Relaxed structures from a DFT study of gaseous TeF2; name: tellurium difluoride

They can include metastable forms and fragments. An ion may have rearranged or come apart. Learned potentials proposed many of the starting structures.

The neutral form of TeF2 (2 F and 1 Te atoms, singlet), relaxed in ωB97X-D3(BJ):
3
pbc="F F F"
Te -0.363 0.479 -0.608
F -0.829 0.119 1.189
F 1.192 -0.598 -0.581

The cation of TeF2 (2 F and 1 Te atoms, charge +1, doublet), relaxed in ωB97X-D3(BJ):
3
pbc="F F F"
Te -0.346 0.464 -0.575
F -0.798 0.126 1.159
F 1.143 -0.59 -0.584

The anion of TeF2 (2 F and 1 Te atoms, charge -1, doublet), relaxed in ωB97X-D3(BJ):
3
pbc="F F F"
Te 0 0 0
F -1.525 0.551 1.319
F 1.525 -0.551 -1.319
